Relaxed structures from a DFT study of the reaction AsH3(g) + Cl* → AsH2* + HCl(g) (exchange with a surface group; the two bonds swap partners) at a surface Si atom on Cl-covered Si(001)-2×1

They can include metastable forms, forms that only their symmetry keeps from distorting, and reference structures, such as a clean host or a free molecule. Many lattices were held, and may come from another functional. Learned potentials proposed many of the starting structures, and made any amorphous part.

A slab (1 As, 15 Cl, 34 H and 112 Si atoms), relaxed in r2SCAN+rVV10 with the first 64 atoms held:
162
Lattice="15.3748 0 0 0 15.3748 0 0 0 27.5" pbc="T T F"
H 1.922 0.789 6
H 5.766 0.789 6
H 9.609 0.789 6
H 13.453 0.789 6
H 1.922 3.055 6
H 5.766 3.055 6
H 9.609 3.055 6
H 13.453 3.055 6
H 1.922 4.633 6
H 5.766 4.633 6
H 9.609 4.633 6
H 13.453 4.633 6
H 1.922 6.899 6
H 5.766 6.899 6
H 9.609 6.899 6
H 13.453 6.899 6
H 1.922 8.476 6
H 5.766 8.476 6
H 9.609 8.476 6
H 13.453 8.476 6
H 1.922 10.742 6
H 5.766 10.742 6
H 9.609 10.742 6
H 13.453 10.742 6
H 1.922 12.32 6
H 5.766 12.32 6
H 9.609 12.32 6
H 13.453 12.32 6
H 1.922 14.586 6
H 5.766 14.586 6
H 9.609 14.586 6
H 13.453 14.586 6
Si 1.922 1.922 6.968
Si 5.766 1.922 6.968
Si 9.609 1.922 6.968
Si 13.453 1.922 6.968
Si 1.922 5.766 6.968
Si 5.766 5.766 6.968
Si 9.609 5.766 6.968
Si 13.453 5.766 6.968
Si 1.922 9.609 6.968
Si 5.766 9.609 6.968
Si 9.609 9.609 6.968
Si 13.453 9.609 6.968
Si 1.922 13.453 6.968
Si 5.766 13.453 6.968
Si 9.609 13.453 6.968
Si 13.453 13.453 6.968
Si 0 1.922 8.327
Si 3.844 1.922 8.327
Si 7.687 1.922 8.327
Si 11.531 1.922 8.327
Si 0 5.766 8.327
Si 3.844 5.766 8.327
Si 7.687 5.766 8.327
Si 11.531 5.766 8.327
Si 0 9.609 8.327
Si 3.844 9.609 8.327
Si 7.687 9.609 8.327
Si 11.531 9.609 8.327
Si 0 13.453 8.327
Si 3.844 13.453 8.327
Si 7.687 13.453 8.327
Si 11.531 13.453 8.327
Si 3.873 0 9.682
Si 7.657 0 9.683
Si 11.562 0 9.682
Si 15.344 0 9.683
Si 3.876 3.845 9.684
Si 7.657 3.843 9.682
Si 11.561 3.843 9.682
Si 15.345 3.843 9.682
Si 3.874 7.687 9.683
Si 7.656 7.687 9.683
Si 11.559 7.687 9.683
Si 15.342 7.688 9.683
Si 3.876 11.53 9.685
Si 7.656 11.531 9.683
Si 11.561 11.531 9.682
Si 15.345 11.532 9.682
Si 1.922 -0.001 10.961
Si 9.611 0 10.96
Si 1.922 3.844 10.96
Si 9.609 3.844 10.96
Si 1.921 7.687 10.96
Si 9.607 7.687 10.963
Si 1.923 11.53 10.961
Si 9.608 11.53 10.96
Si 5.764 -0.001 11.114
Si 13.452 0 11.117
Si 5.768 3.848 11.12
Si 13.453 3.842 11.114
Si 5.765 7.687 11.119
Si 13.451 7.687 11.116
Si 5.768 11.526 11.121
Si 13.453 11.532 11.114
Si 1.922 1.922 12.28
Si 9.611 1.922 12.28
Si 1.92 5.765 12.28
Si 9.604 5.763 12.281
Si 1.922 9.609 12.282
Si 9.601 9.61 12.282
Si 1.922 13.452 12.282
Si 9.61 13.453 12.278
Si 5.763 1.921 12.508
Si 13.451 1.922 12.513
Si 5.774 5.77 12.521
Si 13.45 5.762 12.51
Si 5.773 9.604 12.522
Si 13.451 9.612 12.509
Si 5.763 13.452 12.511
Si 13.451 13.452 12.513
Si 0.092 1.921 13.76
Si 3.75 1.922 13.761
Si 7.778 1.919 13.753
Si 11.437 1.922 13.766
Si 0.089 5.764 13.76
Si 3.75 5.766 13.758
Si 7.79 5.789 13.777
Si 11.435 5.762 13.754
Si 0.09 9.61 13.76
Si 3.751 9.608 13.762
Si 7.788 9.586 13.78
Si 11.434 9.612 13.752
Si 0.092 13.452 13.761
Si 3.75 13.452 13.764
Si 7.779 13.454 13.756
Si 11.436 13.451 13.762
Si 0.71 -0.001 14.973
Si 3.128 0.001 14.973
Si 8.398 0 14.971
Si 0.709 3.843 14.973
Si 3.128 3.845 14.969
Si 8.391 3.844 14.956
Si 10.811 3.846 14.973
Si 0.704 7.687 14.97
Si 3.12 7.685 14.967
Si 8.411 7.687 15.041
Si 10.823 7.687 14.958
Si 0.71 11.53 14.973
Si 3.129 11.529 14.973
Si 8.392 11.529 14.962
Si 10.812 11.528 14.971
Si 10.816 15.373 14.973
Cl 3.828 0.006 16.908
Cl 7.693 0 16.904
Cl 0.002 3.843 16.906
Cl 3.829 3.847 16.903
Cl 7.663 3.817 16.888
Cl 11.494 3.86 16.916
Cl 0.015 7.684 16.908
Cl 3.801 7.68 16.909
Cl 11.621 7.687 16.861
Cl 0.009 11.53 16.908
Cl 3.828 11.529 16.909
Cl 7.67 11.548 16.896
Cl 11.509 11.522 16.908
Cl 0.004 15.371 16.906
Cl 11.52 15.373 16.907
As 7.646 7.665 17.293
H 8.665 6.59 17.636
H 8.637 8.765 17.641
